Relaxed structures from a DFT study of the aqueous cleavage of the Sn-O bond of Sn(OH)3-OSn(OH)3 (a cluster model of SnO2) by NH3; 3 further explicit waters

They can include metastable forms and fragments. Learned potentials proposed many of the starting structures.

The reactants' complex (15 H, 1 N, 10 O and 2 Sn atoms, singlet), relaxed in B3LYP-D4 in a continuum of water:
28
pbc="F F F"
O 3.334 -0.154 0.507
Sn 1.844 1.185 0.44
O 3.149 2.712 0.102
O 0.899 2.076 1.947
O 0.612 -0.547 0.731
Sn -1.503 -0.858 0.864
O -1.31 -2.372 2.216
O -3.537 -0.817 0.662
O -1.2 -2.136 -0.715
N 0.628 -1.221 -2.508
O -1.635 0.754 -0.737
O -1.402 0.655 2.248
O 0.856 1.33 -1.34
H 1.084 -1.36 0.493
H 2.712 3.571 0.215
H 0.042 1.602 2.122
H 4.188 0.289 0.383
H -3.947 -1.316 1.386
H -2.051 -2.411 -1.092
H 1.494 -1.765 -2.445
H 0.809 -0.238 -2.205
H -0.108 -1.631 -1.86
H -2.108 1.546 -0.431
H 0.297 -1.233 -3.477
H -0.731 1.071 -1.042
H -2.23 1.16 2.268
H -1.292 -2.013 3.117
H 1.109 2.119 -1.847

The products' complex (15 H, 1 N, 10 O and 2 Sn atoms, singlet), relaxed in B3LYP-D4 in a continuum of water:
28
pbc="F F F"
O -0.965 1.782 3.467
Sn -0.625 2.049 1.465
O 1.221 1.191 1.535
O -2.071 0.707 1.021
O -0.226 2.222 -0.562
Sn 0.563 -1.727 -1.402
O 1.709 -1.586 -3.069
O -1.024 -2.731 -2.187
O 1.911 -0.257 -0.448
N -0.554 -1.707 0.491
O -0.441 0.14 -1.946
O 1.663 -3.245 -0.619
O -0.891 4.045 1.504
H -0.755 2.922 -0.974
H 1.385 0.783 2.4
H -2.579 0.479 1.817
H -0.457 2.415 3.997
H -0.875 -2.921 -3.126
H 2.776 -0.644 -0.236
H -1.166 -2.528 0.532
H -1.159 4.328 2.394
H 0.078 -1.76 1.295
H -0.353 1.001 -1.352
H 1.623 0.299 0.369
H -1.388 0.004 -2.111
H 2.302 -3.577 -1.268
H 1.445 -0.823 -3.606
H -1.148 -0.862 0.62

An intermediate (15 H, 1 N, 10 O and 2 Sn atoms, singlet), relaxed in B3LYP-D4 in a continuum of water:
28
pbc="F F F"
O 1.506 2.382 1.893
Sn 1.747 0.462 1.287
O 1.438 -0.372 3.113
O 1.89 -1.537 0.394
O -0.317 0.268 0.809
Sn -1.486 -0.502 -0.846
O -2.766 -1.288 0.536
O -2.518 -1.03 -2.528
O -0.225 -2.155 -0.816
N -2.677 1.379 -0.621
O 1.939 1.089 -0.798
O -0.201 0.646 -2.006
O 3.773 0.535 1.284
H -0.808 0.1 1.631
H 1.512 -1.338 3.068
H 1.049 -1.832 -0.154
H 0.568 2.628 1.889
H -3.192 -1.694 -2.314
H -0.077 -2.505 -1.709
H 2.669 -1.652 -0.175
H -2.174 2.076 -0.064
H -2.875 1.8 -1.534
H 2.166 2.03 -0.879
H -3.575 1.207 -0.16
H 1.065 0.931 -1.361
H -0.054 0.244 -2.876
H -2.49 -2.187 0.773
H 4.113 0.317 2.166
